Relaxed structures from a DFT study of SiBrI3 adsorbed on Si-terminated Mo3Si(110)

They can include metastable forms and reference structures, such as a clean host or a free molecule. Learned potentials proposed many of the starting structures, and made any amorphous part.

A slab (BrI3Mo48Si25), relaxed in rev-vdW-DF2 with the first 32 atoms held:
77
Lattice="11.9807 0 0 -3.9936 11.2955 0 0 0 25" pbc="T T F"
Si 5.99 0 6
Si 9.984 1.412 6
Si 1.997 2.824 6
Si 5.99 4.236 6
Si -1.997 5.648 6
Si 1.997 7.06 6
Si 5.99 8.472 6
Si -1.997 9.884 6
Mo 0.499 0.706 6.865
Mo 3.494 0.706 6.865
Mo -0.499 3.53 6.865
Mo 8.486 3.53 6.865
Mo 4.493 6.354 6.865
Mo 7.488 6.354 6.865
Mo 0.499 9.178 6.865
Mo 3.494 9.178 6.865
Mo 7.987 0.706 7.729
Mo 5.99 2.118 7.729
Mo 3.994 3.53 7.729
Mo 1.997 4.942 7.729
Mo 0 6.354 7.729
Mo -1.997 7.766 7.729
Mo 7.987 9.178 7.729
Mo 5.99 10.589 7.729
Mo 1.498 2.118 8.594
Mo 10.483 2.118 8.594
Mo 6.489 4.942 8.594
Mo 9.485 4.942 8.594
Mo 2.496 7.766 8.594
Mo 5.491 7.766 8.594
Mo -1.498 10.589 8.594
Mo 1.498 10.589 8.594
Si 3.984 1.398 9.436
Si 7.997 2.837 9.437
Si -0.014 4.23 9.433
Si 4.003 5.662 9.437
Si -0.006 8.48 9.447
Si 3.992 9.868 9.433
Si -3.983 11.292 9.447
Si 7.988 7.061 9.455
Mo 9.44 0.608 10.306
Mo 6.544 0.795 10.313
Mo 5.433 3.448 10.316
Mo 2.561 3.611 10.313
Mo 1.42 6.279 10.306
Mo -1.465 6.456 10.312
Mo 6.575 9.242 10.312
Mo -2.55 9.101 10.357
Mo 0.003 2.122 11.137
Mo 9.979 3.532 11.15
Mo 3.997 7.762 11.15
Mo 1.999 9.181 11.137
Mo 2 0.713 11.162
Mo 7.982 4.938 11.167
Mo 5.988 6.348 11.167
Mo 0.005 10.595 11.162
Mo 4.448 2.055 12.103
Mo 7.517 2.172 12.114
Mo 0.445 4.853 12.066
Mo 3.535 4.987 12.114
Mo 4.427 10.509 12.066
Mo 8.39 7.63 12.221
Mo -0.361 7.897 12.169
Mo 7.565 10.765 12.168
Si 6.034 0.054 12.69
Si 9.901 1.38 12.659
Si 2.033 2.883 12.69
Si 5.945 4.173 12.695
Si -1.91 5.717 12.663
Si 1.994 6.971 12.659
Si 6.027 8.578 12.664
Si -2.023 9.848 12.747
I 11.618 0.012 14.963
I 0.129 8.136 14.963
I 8.241 7.421 15.141
Si -2.22 9.57 15.217
Br -1.854 10.091 17.421

A slab (BrI3Mo48Si25), relaxed in rev-vdW-DF2 with the first 32 atoms held:
77
Lattice="11.9807 0 0 -3.9936 11.2955 0 0 0 25" pbc="T T F"
Si 5.99 0 6
Si 9.984 1.412 6
Si 1.997 2.824 6
Si 5.99 4.236 6
Si -1.997 5.648 6
Si 1.997 7.06 6
Si 5.99 8.472 6
Si -1.997 9.884 6
Mo 0.499 0.706 6.865
Mo 3.494 0.706 6.865
Mo -0.499 3.53 6.865
Mo 8.486 3.53 6.865
Mo 4.493 6.354 6.865
Mo 7.488 6.354 6.865
Mo 0.499 9.178 6.865
Mo 3.494 9.178 6.865
Mo 7.987 0.706 7.729
Mo 5.99 2.118 7.729
Mo 3.994 3.53 7.729
Mo 1.997 4.942 7.729
Mo 0 6.354 7.729
Mo -1.997 7.766 7.729
Mo 7.987 9.178 7.729
Mo 5.99 10.589 7.729
Mo 1.498 2.118 8.594
Mo 10.483 2.118 8.594
Mo 6.489 4.942 8.594
Mo 9.485 4.942 8.594
Mo 2.496 7.766 8.594
Mo 5.491 7.766 8.594
Mo -1.498 10.589 8.594
Mo 1.498 10.589 8.594
Si 0.01 0.014 9.437
Si 3.98 1.405 9.433
Si 7.997 2.838 9.437
Si 3.987 5.656 9.446
Si 7.986 7.045 9.433
Si 0.01 8.468 9.446
Si 3.984 9.87 9.436
Si 0.001 4.237 9.456
Mo 9.427 0.625 10.316
Mo 6.555 0.787 10.313
Mo 5.414 3.455 10.306
Mo 2.529 3.631 10.312
Mo -1.413 6.418 10.312
Mo -2.541 9.08 10.306
Mo 6.544 9.266 10.313
Mo 1.442 6.275 10.36
Mo 1.991 0.707 11.148
Mo 7.99 4.937 11.148
Mo 5.992 6.356 11.137
Mo 0.002 10.592 11.137
Mo -0.004 2.116 11.17
Mo 9.984 3.526 11.17
Mo 3.999 7.771 11.161
Mo 2 9.185 11.161
Mo 4.439 2.029 12.065
Mo 7.529 2.164 12.114
Mo 8.421 7.685 12.065
Mo 4.449 10.528 12.103
Mo 7.518 10.643 12.114
Mo 0.41 4.816 12.23
Mo 3.633 5.072 12.167
Mo -0.422 7.94 12.167
Si 6.027 0.059 12.689
Si 9.939 1.349 12.695
Si 2.084 2.889 12.662
Si 5.987 4.147 12.66
Si -1.965 5.752 12.662
Si 1.977 7.031 12.745
Si 6.034 8.526 12.689
Si -2.079 9.851 12.66
Br 0.345 4.723 14.994
I 4.104 5.286 14.964
I -0.378 8.455 14.964
Si 1.728 6.679 15.205
I 1.97 7.022 17.704

A slab (BrI3Mo48Si25), relaxed in rev-vdW-DF2 with the first 32 atoms held:
77
Lattice="11.9807 0 0 -3.9936 11.2955 0 0 0 25" pbc="T T F"
Si 5.99 0 6
Si 9.984 1.412 6
Si 1.997 2.824 6
Si 5.99 4.236 6
Si -1.997 5.648 6
Si 1.997 7.06 6
Si 5.99 8.472 6
Si -1.997 9.884 6
Mo 0.499 0.706 6.865
Mo 3.494 0.706 6.865
Mo -0.499 3.53 6.865
Mo 8.486 3.53 6.865
Mo 4.493 6.354 6.865
Mo 7.488 6.354 6.865
Mo 0.499 9.178 6.865
Mo 3.494 9.178 6.865
Mo 7.987 0.706 7.729
Mo 5.99 2.118 7.729
Mo 3.994 3.53 7.729
Mo 1.997 4.942 7.729
Mo 0 6.354 7.729
Mo -1.997 7.766 7.729
Mo 7.987 9.178 7.729
Mo 5.99 10.589 7.729
Mo 1.498 2.118 8.594
Mo 10.483 2.118 8.594
Mo 6.489 4.942 8.594
Mo 9.485 4.942 8.594
Mo 2.496 7.766 8.594
Mo 5.491 7.766 8.594
Mo -1.498 10.589 8.594
Mo 1.498 10.589 8.594
Si 0.007 0.017 9.441
Si 3.984 1.402 9.437
Si 8.001 2.837 9.441
Si -0.006 4.227 9.447
Si 3.99 5.648 9.446
Si 7.981 7.047 9.436
Si 0.001 8.468 9.447
Si 3.992 9.882 9.444
Mo 9.421 0.616 10.325
Mo 6.565 0.778 10.307
Mo 5.419 3.453 10.309
Mo 2.554 3.615 10.317
Mo 1.45 6.286 10.338
Mo -1.437 6.436 10.317
Mo -2.545 9.084 10.308
Mo 6.532 9.273 10.306
Mo 5.988 6.35 11.137
Mo 3.997 7.768 11.147
Mo 1.998 9.182 11.148
Mo -0.003 10.585 11.138
Mo 1.995 0.714 11.154
Mo -0.006 2.113 11.164
Mo 9.981 3.522 11.165
Mo 7.995 4.942 11.155
Mo 4.435 2.046 12.079
Mo 7.535 2.177 12.096
Mo 0.443 4.862 12.068
Mo 8.439 7.687 12.079
Mo 7.528 10.653 12.095
Mo 3.616 5.077 12.178
Mo -0.412 7.924 12.178
Mo 4.39 10.444 12.191
Si 6.007 0.082 12.663
Si 9.915 1.314 12.698
Si 2.052 2.914 12.687
Si 5.982 4.151 12.666
Si -1.929 5.73 12.688
Si 6.063 8.514 12.663
Si -2.074 9.847 12.665
Si 1.975 7.028 12.761
I 4.158 5.466 14.971
I -0.224 8.565 14.972
Si 2.408 7.644 15.135
I 3.946 9.817 15.082
Br 2.278 7.456 17.418

A slab (BrI3Mo48Si25), relaxed in rev-vdW-DF2 with the first 32 atoms held:
77
Lattice="11.9807 0 0 -3.9936 11.2955 0 0 0 25" pbc="T T F"
Si 5.99 0 6
Si 9.984 1.412 6
Si 1.997 2.824 6
Si 5.99 4.236 6
Si -1.997 5.648 6
Si 1.997 7.06 6
Si 5.99 8.472 6
Si -1.997 9.884 6
Mo 0.499 0.706 6.865
Mo 3.494 0.706 6.865
Mo -0.499 3.53 6.865
Mo 8.486 3.53 6.865
Mo 4.493 6.354 6.865
Mo 7.488 6.354 6.865
Mo 0.499 9.178 6.865
Mo 3.494 9.178 6.865
Mo 7.987 0.706 7.729
Mo 5.99 2.118 7.729
Mo 3.994 3.53 7.729
Mo 1.997 4.942 7.729
Mo 0 6.354 7.729
Mo -1.997 7.766 7.729
Mo 7.987 9.178 7.729
Mo 5.99 10.589 7.729
Mo 1.498 2.118 8.594
Mo 10.483 2.118 8.594
Mo 6.489 4.942 8.594
Mo 9.485 4.942 8.594
Mo 2.496 7.766 8.594
Mo 5.491 7.766 8.594
Mo -1.498 10.589 8.594
Mo 1.498 10.589 8.594
Si 0.014 0.013 9.443
Si 3.987 1.402 9.449
Si 7.984 2.823 9.446
Si -0.005 4.222 9.436
Si 3.994 5.644 9.446
Si 7.986 7.058 9.441
Si 0.007 8.489 9.443
Si 3.982 9.874 9.436
Mo 9.413 0.63 10.309
Mo 6.545 0.791 10.317
Mo 5.444 3.464 10.339
Mo 2.558 3.611 10.317
Mo 1.449 6.261 10.309
Mo -1.451 6.448 10.307
Mo -2.561 9.086 10.329
Mo 6.563 9.253 10.307
Mo 9.983 3.525 11.134
Mo 7.993 4.945 11.142
Mo 5.992 6.36 11.141
Mo 3.989 7.763 11.134
Mo 1.993 0.697 11.168
Mo 0.008 2.116 11.157
Mo 1.992 9.185 11.157
Mo -0.007 10.583 11.168
Mo 4.441 2.045 12.073
Mo 0.455 4.862 12.078
Mo -0.462 7.824 12.105
Mo 4.432 10.52 12.077
Mo 7.531 10.644 12.104
Mo 7.61 2.258 12.175
Mo 3.587 5.104 12.175
Mo 8.383 7.62 12.177
Si 6.045 0.093 12.688
Si 9.974 1.328 12.667
Si 2.067 2.907 12.689
Si -1.923 5.685 12.66
Si 1.921 7.022 12.667
Si 6 8.553 12.66
Si -2.067 9.784 12.701
Si 5.975 4.212 12.763
Br 7.865 6.888 14.949
I 8.189 2.686 14.955
I 3.799 5.792 14.956
Si 6.468 4.911 15.098
I 6.395 4.804 17.624
